Relaxed surfaces of InAgF6 (R-3)

Miller indices refer to the conventional cell with roughly a = 5.2 Å, c = 14.2 Å. A slab's termination, or an adsorbate's site, needn't be the most stable one. Unless it was free, the lattice is the bulk crystal's, which may come from another functional.

A (01-12) slab (6 Ag, 36 F and 6 In atoms), relaxed in r2SCAN+rVV10:
48
Lattice="5.0422 0 0 0 11.3287 0 0 0 25.6537" pbc="T T F"
F 4.645 5.234 7.212
F 4.646 10.898 7.212
F 1.473 1.542 8.257
F 2.12 4.195 8.315
F 1.473 7.206 8.256
F 2.12 9.86 8.316
In 0.451 5.398 8.941
In 0.451 11.063 8.943
Ag 2.954 2.575 8.958
Ag 2.955 8.24 8.958
F 3.797 0.957 9.583
F 4.463 3.598 9.626
F 3.798 6.621 9.583
F 4.463 9.262 9.627
F 1.152 5.74 10.749
F 1.152 0.077 10.75
F 1.822 3.039 11.025
F 1.821 8.703 11.024
F 3.541 5.215 12.139
F 3.542 10.878 12.138
F 4.222 2.247 12.234
F 4.222 7.911 12.234
Ag 0 0.588 12.827
In 2.521 3.42 12.827
Ag 0 6.252 12.827
In 2.521 9.084 12.826
F 0.82 4.594 13.42
F 0.821 10.258 13.419
F 1.5 1.626 13.516
F 1.501 7.29 13.514
F 3.221 3.801 14.63
F 3.22 9.466 14.629
F 3.89 1.099 14.904
F 3.891 6.764 14.904
F 0.579 3.242 16.027
F 0.579 8.907 16.027
F 1.245 0.219 16.07
F 1.244 5.883 16.071
In 4.592 1.442 16.711
Ag 2.088 4.265 16.696
In 4.591 7.106 16.712
Ag 2.088 9.929 16.695
F 2.922 2.644 17.338
F 2.922 8.309 17.339
F 3.569 5.299 17.397
F 3.57 10.963 17.397
F 0.396 1.607 18.441
F 0.397 7.271 18.442

A (0001) slab (8 Ag, 48 F and 8 In atoms, net moment 4 μB), relaxed in r2SCAN+rVV10:
64
Lattice="5.0422 0 0 0 8.7334 0 0 0 33.8361" pbc="T T F"
F 3.573 5.166 8.125
F 4.162 8.056 8.138
Ag 2.641 6.876 8.409
F 1.622 8.538 8.416
F 1.214 5.625 8.577
F 3.784 2.294 8.804
F 1.238 2.379 8.809
In 5.029 0.744 9.547
In 2.502 3.839 9.56
F 0.501 7.49 10.539
F 3.278 5.617 10.592
F 3.311 0.267 10.698
F 0.814 4.332 10.742
F 0.764 1.554 11.255
F 3.362 3.03 11.255
Ag 4.982 5.895 11.812
Ag 2.551 1.447 12.262
F 1.623 5.904 13.037
F 4.105 7.288 13.071
F 4.328 4.51 13.267
F 1.646 8.683 13.315
F 4.224 1.448 13.442
F 1.787 2.905 13.506
In 2.518 7.17 14.425
In 5.034 3.02 14.535
F 0.815 7.245 15.625
F 3.353 8.649 15.639
F 0.813 1.473 15.697
F 3.361 5.779 15.688
F 3.384 2.965 15.781
F 0.88 4.436 15.757
Ag 5.031 8.706 16.836
Ag 2.533 4.394 17
F 4.18 1.401 18.056
F 1.708 2.893 18.139
F 4.202 7.321 18.148
F 1.641 8.664 18.079
F 4.211 4.451 18.198
F 1.706 5.855 18.211
In 2.53 1.346 19.302
In 0.003 5.93 19.412
F 0.734 1.462 20.33
F 3.339 2.918 20.394
F 0.875 4.417 20.522
F 3.235 8.59 20.569
F 3.459 5.812 20.766
F 0.898 7.196 20.799
Ag 5.012 2.92 21.574
Ag 2.581 7.205 22.024
F 4.202 1.336 22.581
F 1.757 2.813 22.582
F 1.707 0.035 23.094
F 4.252 4.1 23.138
F 4.285 7.483 23.245
F 2.02 5.61 23.297
In 0.019 0.528 24.276
In 2.534 3.623 24.289
F 1.283 1.988 25.027
F 3.779 2.073 25.032
F 1.307 7.475 25.259
F 0.899 4.562 25.421
Ag 4.922 6.224 25.427
F 3.402 5.044 25.698
F 3.99 7.934 25.711

A (0001) slab (12 Ag, 72 F and 12 In atoms, net moment 4 μB), relaxed in r2SCAN+rVV10 with the first 34 atoms held:
96
Lattice="5.0422 0 0 0 8.7334 0 0 0 43.5542" pbc="T T F"
Ag 0 0 16.918
Ag 2.521 4.367 16.918
F 4.211 1.446 18.138
F 1.684 2.924 18.138
F 4.189 4.363 18.138
F 1.69 5.813 18.138
F 4.205 7.291 18.138
F 1.668 8.73 18.138
In 2.521 1.456 19.348
In 0 5.822 19.348
F 0.831 1.465 20.557
F 3.374 2.915 20.557
F 0.837 4.354 20.557
F 3.352 5.831 20.557
F 0.853 7.281 20.557
F 3.358 8.721 20.557
Ag 0 2.911 21.777
Ag 2.521 7.278 21.777
F 4.205 1.468 22.997
F 1.668 2.908 22.997
F 4.211 4.358 22.997
F 1.684 5.835 22.997
F 4.189 7.274 22.997
F 1.69 8.724 22.997
In 0 0 24.207
In 2.521 4.367 24.207
F 3.352 0.009 25.416
F 0.853 1.459 25.416
F 3.358 2.898 25.416
F 0.831 4.376 25.416
F 3.374 5.826 25.416
F 0.837 7.265 25.416
Ag 2.521 1.456 26.636
Ag 0 5.822 26.636
F 3.572 5.163 8.119
F 4.17 8.047 8.134
Ag 2.645 6.873 8.409
F 1.629 8.538 8.416
F 1.214 5.627 8.579
F 3.781 2.285 8.793
F 1.235 2.381 8.806
In 5.03 0.741 9.541
In 2.504 3.837 9.557
F 0.506 7.494 10.548
F 3.288 5.61 10.588
F 3.312 0.255 10.687
F 0.826 4.336 10.748
F 0.763 1.555 11.248
F 3.372 3.016 11.24
Ag 4.985 5.897 11.821
Ag 2.554 1.438 12.246
F 1.615 5.932 13.061
F 4.096 7.286 13.081
F 4.335 4.481 13.242
F 1.64 8.704 13.332
F 4.226 1.412 13.427
F 1.793 2.893 13.492
In 2.516 7.204 14.45
In 5.034 2.987 14.508
F 3.37 5.751 15.636
F 0.805 1.491 15.737
F 3.372 2.916 15.738
F 0.858 4.442 15.704
F 0.836 7.286 15.681
F 3.38 8.647 15.684
F 4.184 1.38 27.85
F 1.671 2.906 27.816
F 4.237 4.331 27.818
F 1.672 0.072 27.918
F 1.662 5.909 27.87
F 4.206 7.269 27.873
In 0.008 2.835 29.046
In 2.526 7.351 29.104
F 3.249 2.929 30.063
F 0.816 4.41 30.127
F 3.402 5.851 30.222
F 0.708 1.342 30.312
F 0.946 7.27 30.473
F 3.428 8.624 30.493
Ag 2.488 4.384 31.308
Ag 0.057 8.659 31.733
F 1.67 2.806 32.314
F 4.279 4.267 32.306
F 4.216 1.486 32.806
F 1.731 5.568 32.867
F 1.754 0.212 32.966
F 4.536 7.062 33.007
In 2.538 1.985 33.998
In 0.012 5.081 34.013
F 3.807 3.441 34.748
F 1.262 3.537 34.761
F 3.829 0.195 34.975
F 3.414 6.018 35.139
Ag 2.398 7.682 35.145
F 1.47 0.659 35.435
F 0.873 6.509 35.42
